Relaxed structures: Fd-3m ZnAl2S4(110) on Pn-3m Cu2O(110)

1 cell of ZnAl2S4(110) on 3 of Cu2O(110), with [1-10] along [1-11]; the film is strained by +4.0% and +4.0% in the plane and −2.1% along its normal. The learned potential PET-MAD placed the film on the substrate, for up to three pairs of terminations. DFT then relaxed up to 6 Å on each side of the interface, with the rest of the substrate held and the rest of the film rigid, and the same atoms of each slab alone.

The strained slab of Fd-3m ZnAl2S4(110) alone (24 Al, 48 S and 12 Zn atoms), relaxed in r2SCAN+rVV10:
84
Lattice="4.2398 5.996 0 -8.4796 5.996 0 0 0 34.56" pbc="T T F"
S -4.372 9.48 6.643
S -0.756 6.923 7.059
Al -2.713 8.306 7.389
Zn 2.817 4.396 8.364
S 0.439 3.773 8.51
S 2.612 6.846 8.51
Al -1.206 5.338 8.805
S -3.398 6.605 8.785
Al 0.588 7.875 8.806
S -1.337 9.519 8.785
Zn -5.461 5.752 9.172
Al -0.466 2.221 10.045
S -2.457 3.629 10.069
S -6.943 6.8 10.451
S -0.55 6.777 10.495
Al -2.59 8.22 10.51
S -4.571 9.62 10.464
Zn -3.587 4.428 12.048
S 0.622 3.483 12.056
S 2.947 6.771 12.057
S -3.669 6.863 12.137
Al -5.776 8.245 12.092
S -1.671 9.691 12.137
Al -3.675 11.215 12.094
Zn 0.797 5.825 12.213
S -6.883 6.761 13.705
S -4.585 9.629 13.707
Al -0.433 2.2 13.824
Al -2.553 8.195 13.822
S -2.466 3.633 13.94
S -0.526 6.762 13.937
S 0.449 3.66 15.551
Zn 2.717 4.473 15.551
Al -1.493 5.196 15.551
Zn -5.702 5.924 15.552
S -3.437 6.739 15.552
S 2.725 6.885 15.55
Al 0.624 8.194 15.55
S -1.475 9.508 15.551
S -2.465 3.633 17.163
S -0.523 6.761 17.162
Al -0.433 2.199 17.279
Al -2.553 8.195 17.28
S -6.885 6.762 17.394
S -4.586 9.629 17.396
S 0.645 3.513 19.007
Zn -3.643 4.473 19.007
Zn 0.658 5.924 19.008
S 2.923 6.739 19.008
S -3.635 6.885 19.007
Al -5.735 8.194 19.006
S -1.671 9.656 19.007
Al -3.613 11.192 19.008
S -6.883 6.761 20.618
S -4.585 9.629 20.619
Al -0.433 2.2 20.736
Al -2.553 8.195 20.735
S -2.466 3.633 20.853
S -0.526 6.762 20.85
Zn -5.558 5.821 22.331
S 0.453 3.699 22.41
S 2.688 6.86 22.412
Zn 2.782 4.426 22.508
Al -1.559 5.22 22.463
S -3.417 6.766 22.496
Al 0.58 8.247 22.463
S -1.497 9.483 22.497
Al -0.474 2.23 24.039
S -6.911 6.775 24.05
S -2.453 3.623 24.093
S -0.589 6.803 24.108
Al -2.582 8.211 24.521
S -4.578 9.622 24.48
Zn 0.9 5.752 25.371
Al -5.76 7.864 25.738
Al -3.318 11.324 25.738
S 0.777 3.526 25.761
S 2.96 6.613 25.76
S -3.742 6.837 26.046
S -1.672 9.77 26.041
Zn -3.531 4.385 26.2
Al -0.593 2.309 27.159
S -7.113 6.919 27.491
S -2.245 3.477 27.927
